Relaxed structures from a DFT study of these cases:
- SiH3Cl adsorbed on Ge(100)-(2×1), with one H on each dimer atom
- the reaction Ge-H* + SiH3Cl → Ge-Cl* + SiH4 on Ge(100)-(2×1), with one H on each dimer atom
- the reaction Ge-H* + SiH3Cl → Ge-SiH3* + HCl on Ge(100)-(2×1), with one H on each dimer atom
- the reaction Ge-H* + SiH3Cl → Ge-SiH2Cl* + H2 on Ge(100)-(2×1), with one H on each dimer atom

They can include metastable forms and reference structures, such as a clean host or a free molecule. Learned potentials proposed many of the starting structures, and made any amorphous part.

A slab (ClGe56H27Si), relaxed in r2SCAN+rVV10 with the first 32 atoms held:
85
Lattice="11.3135 0 0 0 11.3135 0 0 0 27.5" pbc="T T F"
H 3.677 0.848 6.007
H 9.331 0.846 6
H 4.808 1.98 6.007
H 10.467 1.982 6
H 0.846 3.674 6
H 6.505 3.677 6.007
H 1.982 4.811 6
H 7.637 4.808 6.007
H 3.674 6.503 6
H 9.334 6.505 6.007
H 4.811 7.639 6
H 10.465 7.637 6.007
H 0.848 9.334 6.007
H 6.503 9.331 6
H 1.98 10.465 6.007
H 7.639 10.467 6
Ge 2.828 0 6.937
Ge 8.485 0 6.937
Ge 0 2.828 6.937
Ge 5.657 2.828 6.937
Ge 2.828 5.657 6.937
Ge 8.485 5.657 6.937
Ge 0 8.485 6.937
Ge 5.657 8.485 6.937
Ge 1.414 1.414 8.352
Ge 7.071 1.414 8.352
Ge 4.243 4.243 8.352
Ge 9.899 4.243 8.352
Ge 1.414 7.071 8.352
Ge 7.071 7.071 8.352
Ge 4.243 9.899 8.352
Ge 9.899 9.899 8.352
Ge 11.291 0.023 9.757
Ge 8.508 2.807 9.758
Ge 2.805 2.851 9.758
Ge 0.022 5.635 9.759
Ge 5.635 5.679 9.758
Ge 2.851 8.462 9.757
Ge 8.463 8.507 9.758
Ge 5.679 11.291 9.758
Ge 4.241 1.414 11.082
Ge 7.072 4.243 11.082
Ge 9.899 7.07 11.084
Ge 1.414 9.899 11.08
Ge 9.902 1.418 11.254
Ge 1.413 4.242 11.255
Ge 4.241 7.07 11.253
Ge 7.071 9.898 11.253
Ge 5.656 2.829 12.44
Ge 8.486 5.655 12.447
Ge 0 8.486 12.442
Ge 2.828 11.311 12.442
Ge 8.487 0.002 12.707
Ge 0 2.832 12.72
Ge 2.827 5.657 12.714
Ge 5.656 8.482 12.711
Ge 1.496 1.327 14.002
Ge 6.993 1.499 13.993
Ge 4.33 4.163 14
Ge 9.815 4.327 14.012
Ge 7.151 6.986 14.001
Ge 1.33 7.156 14.001
Ge 9.981 9.82 13.996
Ge 4.159 9.978 13.998
Ge 3.375 2.284 15.243
Ge 5.138 0.521 15.251
Ge 7.953 3.354 15.265
Ge 6.191 5.123 15.265
Ge 10.773 6.203 15.258
Ge 9.009 7.964 15.256
Ge 2.297 9.016 15.262
Ge 0.53 10.78 15.261
H 0.221 3.009 16.488
H 5.508 0.153 16.697
H 3.02 2.651 16.698
H 8.323 2.961 16.703
H 5.808 5.502 16.705
H 11.145 5.856 16.709
H 8.635 8.342 16.698
H 2.675 8.638 16.704
H 0.146 11.156 16.703
Si 0.616 3.213 17.902
H 1.603 4.306 18.018
H 1.144 1.958 18.476
Cl 10.25 3.749 18.965

A slab (ClGe56H27Si), relaxed in r2SCAN+rVV10 with the first 32 atoms held:
85
Lattice="11.3135 0 0 0 11.3135 0 0 0 27.5" pbc="T T F"
H 3.677 0.848 6.007
H 9.331 0.846 6
H 4.808 1.98 6.007
H 10.467 1.982 6
H 0.846 3.674 6
H 6.505 3.677 6.007
H 1.982 4.811 6
H 7.637 4.808 6.007
H 3.674 6.503 6
H 9.334 6.505 6.007
H 4.811 7.639 6
H 10.465 7.637 6.007
H 0.848 9.334 6.007
H 6.503 9.331 6
H 1.98 10.465 6.007
H 7.639 10.467 6
Ge 2.828 0 6.937
Ge 8.485 0 6.937
Ge 0 2.828 6.937
Ge 5.657 2.828 6.937
Ge 2.828 5.657 6.937
Ge 8.485 5.657 6.937
Ge 0 8.485 6.937
Ge 5.657 8.485 6.937
Ge 1.414 1.414 8.352
Ge 7.071 1.414 8.352
Ge 4.243 4.243 8.352
Ge 9.899 4.243 8.352
Ge 1.414 7.071 8.352
Ge 7.071 7.071 8.352
Ge 4.243 9.899 8.352
Ge 9.899 9.899 8.352
Ge 11.292 0.021 9.758
Ge 8.506 2.807 9.758
Ge 2.807 2.852 9.756
Ge 0.024 5.636 9.757
Ge 5.634 5.679 9.76
Ge 2.851 8.462 9.759
Ge 8.462 8.506 9.757
Ge 5.678 11.291 9.757
Ge 4.243 1.416 11.08
Ge 7.069 4.242 11.085
Ge 9.901 7.072 11.081
Ge 1.414 9.898 11.085
Ge 9.9 1.415 11.251
Ge 1.422 4.25 11.253
Ge 4.24 7.068 11.258
Ge 7.065 9.894 11.25
Ge 2.83 0.001 12.44
Ge 5.652 2.83 12.448
Ge 8.486 5.658 12.44
Ge 0.002 8.48 12.448
Ge 0.007 2.835 12.7
Ge 2.831 5.659 12.73
Ge 5.653 8.481 12.718
Ge 8.48 11.308 12.701
Ge 1.499 1.343 13.989
Ge 6.988 1.487 13.991
Ge 4.327 4.157 14.021
Ge 9.828 4.328 13.988
Ge 7.155 6.985 14.003
Ge 1.329 7.155 14.02
Ge 9.972 9.817 13.99
Ge 4.157 9.984 14.004
Ge 7.979 3.338 15.237
Ge 2.269 9.05 15.25
Ge 0.509 10.807 15.238
Ge 5.127 0.529 15.26
Ge 3.358 2.29 15.268
Ge 6.222 5.098 15.25
Ge 10.776 6.187 15.268
Ge 9.015 7.955 15.26
H 5.508 0.148 16.702
H 2.972 2.647 16.712
H 8.354 2.966 16.683
H 5.915 5.434 16.718
H 11.134 5.801 16.711
H 8.634 8.336 16.701
H 2.605 8.741 16.717
H 0.138 11.18 16.683
H 5.031 7.861 17.177
Cl 2.985 5.809 17.432
Si 4.317 7.147 18.258
H 5.269 6.386 19.094
H 3.55 8.1 19.088

A slab (ClGe56H27Si), relaxed in r2SCAN+rVV10 with the first 32 atoms held:
85
Lattice="11.3135 0 0 0 11.3135 0 0 0 27.5" pbc="T T F"
H 3.677 0.848 6.007
H 9.331 0.846 6
H 4.808 1.98 6.007
H 10.467 1.982 6
H 0.846 3.674 6
H 6.505 3.677 6.007
H 1.982 4.811 6
H 7.637 4.808 6.007
H 3.674 6.503 6
H 9.334 6.505 6.007
H 4.811 7.639 6
H 10.465 7.637 6.007
H 0.848 9.334 6.007
H 6.503 9.331 6
H 1.98 10.465 6.007
H 7.639 10.467 6
Ge 2.828 0 6.937
Ge 8.485 0 6.937
Ge 0 2.828 6.937
Ge 5.657 2.828 6.937
Ge 2.828 5.657 6.937
Ge 8.485 5.657 6.937
Ge 0 8.485 6.937
Ge 5.657 8.485 6.937
Ge 1.414 1.414 8.352
Ge 7.071 1.414 8.352
Ge 4.243 4.243 8.352
Ge 9.899 4.243 8.352
Ge 1.414 7.071 8.352
Ge 7.071 7.071 8.352
Ge 4.243 9.899 8.352
Ge 9.899 9.899 8.352
Ge 11.289 0.021 9.757
Ge 8.506 2.805 9.757
Ge 2.807 2.85 9.758
Ge 0.022 5.636 9.759
Ge 5.636 5.68 9.757
Ge 2.851 8.464 9.757
Ge 8.463 8.508 9.76
Ge 5.679 11.291 9.76
Ge 4.244 1.415 11.086
Ge 7.07 4.241 11.081
Ge 9.9 7.072 11.087
Ge 1.412 9.899 11.081
Ge 9.892 1.407 11.252
Ge 1.414 4.242 11.252
Ge 4.248 7.077 11.251
Ge 7.072 9.901 11.259
Ge 5.661 2.828 12.448
Ge 8.483 5.654 12.442
Ge -0.001 8.49 12.448
Ge 2.825 11.312 12.442
Ge 11.307 2.821 12.7
Ge 2.835 5.663 12.701
Ge 5.66 8.489 12.721
Ge 8.482 11.31 12.728
Ge 1.484 1.329 13.99
Ge 6.987 1.499 14.019
Ge 4.326 4.172 13.991
Ge 9.815 4.312 13.99
Ge 7.158 6.985 14.006
Ge 1.343 7.154 13.992
Ge 9.984 9.815 14.02
Ge 4.157 9.986 14.006
Ge 5.09 0.563 15.247
Ge 3.333 2.322 15.236
Ge 10.807 6.161 15.237
Ge 9.048 7.918 15.248
Ge 7.956 3.363 15.269
Ge 6.188 5.126 15.263
Ge 2.297 9.016 15.263
Ge 0.534 10.785 15.271
H 5.399 0.238 16.716
H 2.961 2.692 16.683
H 8.343 2.996 16.711
H 5.805 5.508 16.704
H 11.178 5.789 16.683
H 8.724 8.227 16.717
H 2.681 8.632 16.704
H 0.169 11.17 16.713
H 6.215 9.042 16.898
Cl 8.208 11.037 17.613
Si 6.793 9.628 18.128
H 7.458 8.584 18.936
H 5.744 10.302 18.922

A slab (ClGe56H27Si), relaxed in r2SCAN+rVV10 with the first 32 atoms held:
85
Lattice="11.3135 0 0 0 11.3135 0 0 0 27.5" pbc="T T F"
H 3.677 0.848 6.007
H 9.331 0.846 6
H 4.808 1.98 6.007
H 10.467 1.982 6
H 0.846 3.674 6
H 6.505 3.677 6.007
H 1.982 4.811 6
H 7.637 4.808 6.007
H 3.674 6.503 6
H 9.334 6.505 6.007
H 4.811 7.639 6
H 10.465 7.637 6.007
H 0.848 9.334 6.007
H 6.503 9.331 6
H 1.98 10.465 6.007
H 7.639 10.467 6
Ge 2.828 0 6.937
Ge 8.485 0 6.937
Ge 0 2.828 6.937
Ge 5.657 2.828 6.937
Ge 2.828 5.657 6.937
Ge 8.485 5.657 6.937
Ge 0 8.485 6.937
Ge 5.657 8.485 6.937
Ge 1.414 1.414 8.352
Ge 7.071 1.414 8.352
Ge 4.243 4.243 8.352
Ge 9.899 4.243 8.352
Ge 1.414 7.071 8.352
Ge 7.071 7.071 8.352
Ge 4.243 9.899 8.352
Ge 9.899 9.899 8.352
Ge 11.292 0.023 9.757
Ge 8.508 2.807 9.757
Ge 2.806 2.851 9.759
Ge 0.022 5.635 9.759
Ge 5.634 5.679 9.757
Ge 2.85 8.462 9.757
Ge 8.463 8.507 9.758
Ge 5.679 11.292 9.758
Ge 4.242 1.414 11.084
Ge 7.07 4.242 11.082
Ge 9.899 7.071 11.085
Ge 1.414 9.899 11.081
Ge 9.904 1.419 11.253
Ge 1.415 4.243 11.257
Ge 4.239 7.067 11.253
Ge 7.07 9.899 11.253
Ge 5.657 2.83 12.445
Ge 8.483 5.656 12.444
Ge 0.002 8.486 12.444
Ge 2.827 11.311 12.444
Ge 8.489 0.004 12.705
Ge 0.003 2.831 12.721
Ge 2.827 5.655 12.721
Ge 5.652 8.481 12.707
Ge 1.502 1.33 14.007
Ge 6.995 1.497 13.994
Ge 4.327 4.158 14.01
Ge 9.816 4.33 14.007
Ge 7.146 6.987 13.997
Ge 1.33 7.156 14.008
Ge 9.982 9.824 13.994
Ge 4.158 9.974 13.997
Ge 5.142 0.516 15.247
Ge 9.001 7.97 15.247
Ge 3.381 2.276 15.255
Ge 7.953 3.359 15.26
Ge 6.189 5.126 15.267
Ge 10.762 6.21 15.254
Ge 2.298 9.017 15.267
Ge 0.531 10.781 15.261
H 0.334 3.162 16.522
H 5.517 0.142 16.691
H 3.04 2.624 16.712
H 8.333 2.972 16.701
H 5.814 5.504 16.71
H 11.113 5.871 16.711
H 8.628 8.345 16.692
H 2.676 8.64 16.709
H 0.145 11.16 16.703
Si 0.443 3.297 17.993
Cl 1.878 4.702 18.443
H 0.852 2.01 18.594
H 10.469 3.755 18.558

A slab (ClGe56H27Si), relaxed in r2SCAN+rVV10 with the first 32 atoms held:
85
Lattice="11.3135 0 0 0 11.3135 0 0 0 27.5" pbc="T T F"
H 3.677 0.848 6.007
H 9.331 0.846 6
H 4.808 1.98 6.007
H 10.467 1.982 6
H 0.846 3.674 6
H 6.505 3.677 6.007
H 1.982 4.811 6
H 7.637 4.808 6.007
H 3.674 6.503 6
H 9.334 6.505 6.007
H 4.811 7.639 6
H 10.465 7.637 6.007
H 0.848 9.334 6.007
H 6.503 9.331 6
H 1.98 10.465 6.007
H 7.639 10.467 6
Ge 2.828 0 6.937
Ge 8.485 0 6.937
Ge 0 2.828 6.937
Ge 5.657 2.828 6.937
Ge 2.828 5.657 6.937
Ge 8.485 5.657 6.937
Ge 0 8.485 6.937
Ge 5.657 8.485 6.937
Ge 1.414 1.414 8.352
Ge 7.071 1.414 8.352
Ge 4.243 4.243 8.352
Ge 9.899 4.243 8.352
Ge 1.414 7.071 8.352
Ge 7.071 7.071 8.352
Ge 4.243 9.899 8.352
Ge 9.899 9.899 8.352
Ge 11.291 0.023 9.757
Ge 8.508 2.807 9.757
Ge 2.806 2.851 9.758
Ge 0.022 5.635 9.759
Ge 5.634 5.678 9.757
Ge 2.85 8.462 9.757
Ge 8.463 8.507 9.758
Ge 5.679 11.292 9.758
Ge 4.243 1.415 11.083
Ge 7.072 4.243 11.081
Ge 9.899 7.071 11.084
Ge 1.414 9.9 11.08
Ge 9.903 1.418 11.252
Ge 1.414 4.242 11.256
Ge 4.238 7.066 11.253
Ge 7.072 9.9 11.253
Ge 2.827 0 12.443
Ge 5.658 2.829 12.443
Ge 8.485 5.655 12.444
Ge 0.001 8.487 12.443
Ge 8.489 0.004 12.707
Ge 0.002 2.83 12.72
Ge 2.826 5.654 12.72
Ge 5.653 8.481 12.704
Ge 1.5 1.33 14.007
Ge 6.995 1.498 13.995
Ge 4.327 4.155 14.006
Ge 9.815 4.327 14.008
Ge 7.147 6.988 13.994
Ge 1.327 7.155 14.006
Ge 9.983 9.824 13.996
Ge 4.16 9.976 13.992
Ge 5.14 0.516 15.247
Ge 9.001 7.969 15.247
Ge 3.379 2.276 15.254
Ge 7.954 3.359 15.265
Ge 6.189 5.126 15.261
Ge 10.762 6.208 15.255
Ge 2.298 9.018 15.258
Ge 0.531 10.782 15.264
H 2.495 5.33 16.518
H 5.515 0.14 16.69
H 3.027 2.617 16.71
H 8.33 2.98 16.707
H 5.813 5.511 16.703
H 11.103 5.856 16.71
H 8.626 8.344 16.691
H 2.686 8.641 16.7
H 0.154 11.157 16.707
Si 2.389 5.229 17.992
Cl 0.976 3.813 18.476
H 3.683 4.804 18.565
H 1.96 6.522 18.564

A slab (Ge56H26Si), relaxed in r2SCAN+rVV10 with the first 32 atoms held:
83
Lattice="11.3135 0 0 0 11.3135 0 0 0 27.5" pbc="T T F"
H 3.677 0.848 6.007
H 9.331 0.846 6
H 4.808 1.98 6.007
H 10.467 1.982 6
H 0.846 3.674 6
H 6.505 3.677 6.007
H 1.982 4.811 6
H 7.637 4.808 6.007
H 3.674 6.503 6
H 9.334 6.505 6.007
H 4.811 7.639 6
H 10.465 7.637 6.007
H 0.848 9.334 6.007
H 6.503 9.331 6
H 1.98 10.465 6.007
H 7.639 10.467 6
Ge 2.828 0 6.937
Ge 8.485 0 6.937
Ge 0 2.828 6.937
Ge 5.657 2.828 6.937
Ge 2.828 5.657 6.937
Ge 8.485 5.657 6.937
Ge 0 8.485 6.937
Ge 5.657 8.485 6.937
Ge 1.414 1.414 8.352
Ge 7.071 1.414 8.352
Ge 4.243 4.243 8.352
Ge 9.899 4.243 8.352
Ge 1.414 7.071 8.352
Ge 7.071 7.071 8.352
Ge 4.243 9.899 8.352
Ge 9.899 9.899 8.352
Ge 11.291 0.022 9.757
Ge 8.507 2.806 9.758
Ge 2.806 2.852 9.757
Ge 0.022 5.635 9.758
Ge 5.635 5.679 9.758
Ge 2.851 8.463 9.758
Ge 8.463 8.507 9.758
Ge 5.679 11.291 9.758
Ge 4.244 1.416 11.082
Ge 7.071 4.243 11.084
Ge 9.898 7.07 11.083
Ge 1.415 9.899 11.082
Ge 9.9 1.414 11.254
Ge 1.414 4.243 11.254
Ge 4.243 7.07 11.254
Ge 7.071 9.899 11.254
Ge 2.828 0.003 12.441
Ge 5.657 2.829 12.445
Ge 8.485 5.657 12.446
Ge 0 8.485 12.443
Ge 8.486 -0.001 12.713
Ge 0 2.828 12.714
Ge 2.83 5.656 12.714
Ge 5.657 8.484 12.714
Ge 1.499 1.332 14.001
Ge 6.989 1.496 14.001
Ge 4.326 4.158 14.004
Ge 9.818 4.326 14.003
Ge 7.153 6.988 14.006
Ge 1.334 7.157 13.999
Ge 9.982 9.813 14.002
Ge 4.153 9.98 13.997
Ge 5.126 0.527 15.258
Ge 3.362 2.293 15.262
Ge 7.954 3.358 15.262
Ge 6.188 5.124 15.263
Ge 10.785 6.189 15.26
Ge 9.019 7.952 15.264
Ge 2.305 9.009 15.283
Ge 0.536 10.777 15.253
H 5.508 0.153 16.701
H 2.987 2.662 16.708
H 8.331 2.981 16.705
H 5.812 5.498 16.706
H 11.16 5.811 16.704
H 8.646 8.329 16.708
H 0.16 11.152 16.698
Si 2.877 8.495 17.528
H 3.96 7.477 17.565
H 1.689 7.965 18.245
H 3.343 9.726 18.216

A slab (ClGe56H25Si), relaxed in r2SCAN+rVV10 with the first 32 atoms held:
83
Lattice="11.3135 0 0 0 11.3135 0 0 0 27.5" pbc="T T F"
H 3.677 0.848 6.007
H 9.331 0.846 6
H 4.808 1.98 6.007
H 10.467 1.982 6
H 0.846 3.674 6
H 6.505 3.677 6.007
H 1.982 4.811 6
H 7.637 4.808 6.007
H 3.674 6.503 6
H 9.334 6.505 6.007
H 4.811 7.639 6
H 10.465 7.637 6.007
H 0.848 9.334 6.007
H 6.503 9.331 6
H 1.98 10.465 6.007
H 7.639 10.467 6
Ge 2.828 0 6.937
Ge 8.485 0 6.937
Ge 0 2.828 6.937
Ge 5.657 2.828 6.937
Ge 2.828 5.657 6.937
Ge 8.485 5.657 6.937
Ge 0 8.485 6.937
Ge 5.657 8.485 6.937
Ge 1.414 1.414 8.352
Ge 7.071 1.414 8.352
Ge 4.243 4.243 8.352
Ge 9.899 4.243 8.352
Ge 1.414 7.071 8.352
Ge 7.071 7.071 8.352
Ge 4.243 9.899 8.352
Ge 9.899 9.899 8.352
Ge 11.29 0.024 9.758
Ge 8.507 2.807 9.758
Ge 2.806 2.851 9.758
Ge 0.022 5.635 9.758
Ge 5.636 5.679 9.76
Ge 2.851 8.461 9.756
Ge 8.463 8.506 9.759
Ge 5.68 11.291 9.757
Ge 4.243 1.414 11.082
Ge 7.074 4.244 11.086
Ge 9.898 7.069 11.086
Ge 1.413 9.896 11.077
Ge 9.9 1.42 11.255
Ge 1.412 4.242 11.255
Ge 4.241 7.07 11.254
Ge 7.071 9.9 11.254
Ge 5.658 2.828 12.444
Ge -0.001 8.487 12.441
Ge 2.83 11.307 12.436
Ge 8.49 5.653 12.453
Ge 8.486 0.004 12.711
Ge 11.312 2.833 12.722
Ge 2.823 5.658 12.713
Ge 5.656 8.485 12.712
Ge 1.498 1.323 13.987
Ge 6.992 1.503 14.004
Ge 4.324 4.161 13.998
Ge 9.823 4.331 14.023
Ge 7.151 6.989 14
Ge 1.328 7.157 14.001
Ge 9.983 9.822 13.996
Ge 4.157 9.98 13.999
Ge 5.128 0.531 15.256
Ge 3.354 2.293 15.26
Ge 7.954 3.363 15.271
Ge 6.186 5.127 15.263
Ge 10.777 6.21 15.27
Ge 9.01 7.967 15.254
Ge 2.296 9.016 15.258
Ge 0.533 10.781 15.259
H 5.495 0.158 16.704
H 8.323 2.981 16.714
H 5.805 5.506 16.705
H 11.15 5.877 16.721
H 8.631 8.349 16.695
H 2.676 8.638 16.7
H 0.157 11.148 16.703
Si 2.58 2.836 17.44
Cl 0.514 2.992 17.361
H 3.098 4.14 17.922
H 2.9 1.784 18.434
